Relaxed structures: P21/m TiS3(10-1) on F-43m CdTe(110)

2 cells of TiS3(10-1) on 2 of CdTe(110), with [010] along [001]; the film is strained by −3.3% and −4.1% in the plane and +2.8% along its normal. The learned potential PET-MAD placed the film on the substrate, for up to three pairs of terminations. DFT then relaxed up to 6 Å on each side of the interface, with the rest of the substrate held and the rest of the film rigid, and the same atoms of each slab alone.

The interface (20 Cd, 60 S, 20 Te and 20 Ti atoms), relaxed in r2SCAN+rVV10:
120
Lattice="0 6.5269 0 -9.2304 0 0 0 0 60.48" pbc="T T F"
Te -4.618 5.041 7.707
Te -0.002 5.041 7.707
Cd -6.927 3.733 8.513
Cd -2.311 3.733 8.513
Cd -4.616 6.459 10.127
Cd -0.001 6.459 10.127
Te -6.926 1.579 10.255
Te -2.31 1.579 10.255
Cd -6.923 3.264 12.517
Cd -2.308 3.264 12.517
Te -4.615 4.895 12.517
Te 0 4.895 12.517
Cd -4.615 0 14.825
Cd 0 0 14.825
Te -6.923 1.632 14.825
Te -2.308 1.632 14.825
Cd -6.923 3.264 17.133
Cd -2.308 3.264 17.133
Te -4.615 4.895 17.133
Te 0 4.895 17.133
Cd -4.615 0 19.44
Cd 0 0 19.44
Te -6.923 1.632 19.44
Te -2.308 1.632 19.44
Cd -6.923 3.264 21.748
Cd -2.308 3.264 21.748
Te -4.615 4.895 21.748
Te 0 4.895 21.748
Cd -4.615 0 24.055
Cd 0 0 24.055
Te -6.923 1.632 24.055
Te -2.308 1.632 24.055
Cd -2.23 3.271 26.339
Te -4.622 4.812 26.297
Cd -7.005 3.255 26.385
Te -9.229 4.969 26.43
Cd -4.557 0.413 28.052
Cd -0.079 0.226 28.626
Te -6.911 1.701 28.729
Te -2.329 1.855 28.729
S -9.203 3.106 31.324
S -9.213 6.343 31.297
S -5.961 6.336 31.457
S -5.911 3.086 31.595
S -2.78 1.475 31.839
S -2.647 4.721 31.773
Ti -7.642 1.482 32.106
Ti -7.687 4.692 32.19
Ti -1.668 3.088 33.328
Ti -1.692 6.356 33.327
S -6.418 6.363 33.465
S -6.485 3.096 33.577
S -3.47 4.711 33.641
S -3.418 1.453 33.79
S -0.029 1.448 34.065
S -0.045 4.732 34.103
S -1.847 3.096 36.025
S -1.85 6.351 36.024
S -7.676 3.083 36.4
S -7.676 6.347 36.4
S -4.561 1.499 36.454
S -4.561 4.763 36.454
Ti -0.22 1.458 36.758
Ti -0.22 4.722 36.758
Ti -3.56 3.115 37.983
Ti -3.56 6.378 37.983
S -5.338 1.49 38.339
S -8.45 3.074 38.285
S -5.338 4.753 38.339
S -8.45 6.337 38.285
S -1.946 1.471 38.733
S -1.946 4.735 38.733
S -3.779 3.104 40.702
S -3.779 6.367 40.702
S -6.505 1.499 41.148
S -0.39 3.083 41.094
S -6.505 4.763 41.148
S -0.39 6.347 41.094
Ti -2.165 1.458 41.452
Ti -2.165 4.722 41.452
Ti -5.505 3.115 42.676
Ti -5.505 6.378 42.676
S -7.283 1.49 43.033
S -1.165 3.074 42.979
S -7.283 4.753 43.033
S -1.165 6.337 42.979
S -3.891 1.471 43.427
S -3.891 4.735 43.427
S -5.724 3.104 45.396
S -5.724 6.367 45.396
S -8.45 1.499 45.841
S -2.335 3.083 45.788
S -8.45 4.763 45.841
S -2.335 6.347 45.788
Ti -4.11 1.458 46.146
Ti -4.11 4.722 46.146
Ti -7.45 3.115 47.37
Ti -7.45 6.378 47.37
S -9.228 1.49 47.727
S -3.11 3.074 47.673
S -9.228 4.753 47.727
S -3.11 6.337 47.673
S -5.836 1.471 48.121
S -5.836 4.735 48.121
S -7.634 3.111 50.02
S -7.634 6.374 50.02
S -4.243 3.111 50.475
S -4.243 6.374 50.475
S -1.244 1.477 50.597
S -1.244 4.74 50.597
Ti -6.026 1.478 50.821
Ti -6.026 4.742 50.821
Ti -9.22 3.112 51.92
Ti -9.22 6.376 51.92
S -5.037 3.111 52.356
S -5.037 6.374 52.356
S -1.712 1.485 52.604
S -1.712 4.748 52.604
S -7.729 1.481 52.793
S -7.729 4.744 52.793

The strained slab of P21/m TiS3(10-1) alone (60 S and 20 Ti atoms), relaxed in r2SCAN+rVV10:
80
Lattice="0 6.5269 0 -9.2304 0 0 0 0 34.56" pbc="T T F"
S -9.185 3.093 6.539
S -9.186 6.357 6.541
S -5.954 3.089 6.741
S -5.956 6.352 6.738
S -2.628 1.46 6.992
S -2.628 4.723 6.992
Ti -7.698 1.459 7.412
Ti -7.698 4.722 7.412
Ti -1.654 3.092 8.537
Ti -1.654 6.355 8.537
S -6.428 3.095 8.735
S -6.426 6.359 8.733
S -3.439 1.459 8.864
S -3.439 4.722 8.864
S -0.031 1.459 9.334
S -0.031 4.723 9.334
S -1.846 3.092 11.236
S -1.846 6.356 11.236
S -7.663 3.084 11.608
S -7.663 6.347 11.608
S -4.548 1.5 11.662
S -4.548 4.763 11.662
Ti -0.208 1.459 11.966
Ti -0.208 4.722 11.966
Ti -3.548 3.115 13.191
Ti -3.548 6.379 13.191
S -5.325 1.49 13.547
S -8.438 3.074 13.493
S -5.325 4.754 13.547
S -8.438 6.338 13.493
S -1.934 1.472 13.941
S -1.934 4.735 13.941
S -3.767 3.104 15.91
S -3.767 6.367 15.91
S -0.378 3.084 16.302
S -0.378 6.347 16.302
S -6.493 1.5 16.355
S -6.493 4.763 16.355
Ti -2.153 1.459 16.66
Ti -2.153 4.722 16.66
Ti -5.493 3.115 17.884
Ti -5.493 6.379 17.884
S -7.27 1.49 18.241
S -1.153 3.074 18.187
S -7.27 4.754 18.241
S -1.153 6.338 18.187
S -3.879 1.472 18.635
S -3.879 4.735 18.635
S -5.712 3.104 20.604
S -5.712 6.367 20.604
S -8.438 1.5 21.049
S -2.323 3.084 20.996
S -8.438 4.763 21.049
S -2.323 6.347 20.996
Ti -4.098 1.459 21.354
Ti -4.098 4.722 21.354
Ti -7.438 3.115 22.578
Ti -7.438 6.379 22.578
S -9.215 1.49 22.934
S -3.098 3.074 22.88
S -9.215 4.754 22.934
S -3.098 6.338 22.88
S -5.824 1.472 23.328
S -5.824 4.735 23.328
S -7.622 3.111 25.227
S -7.622 6.375 25.227
S -4.231 3.111 25.683
S -4.231 6.375 25.683
S -1.232 1.477 25.805
S -1.232 4.741 25.805
Ti -6.013 1.479 26.029
Ti -6.013 4.742 26.029
Ti -9.208 3.113 27.128
Ti -9.208 6.376 27.128
S -5.025 3.111 27.564
S -5.025 6.374 27.564
S -1.7 1.485 27.812
S -1.7 4.748 27.812
S -7.717 1.481 28.001
S -7.717 4.745 28.001
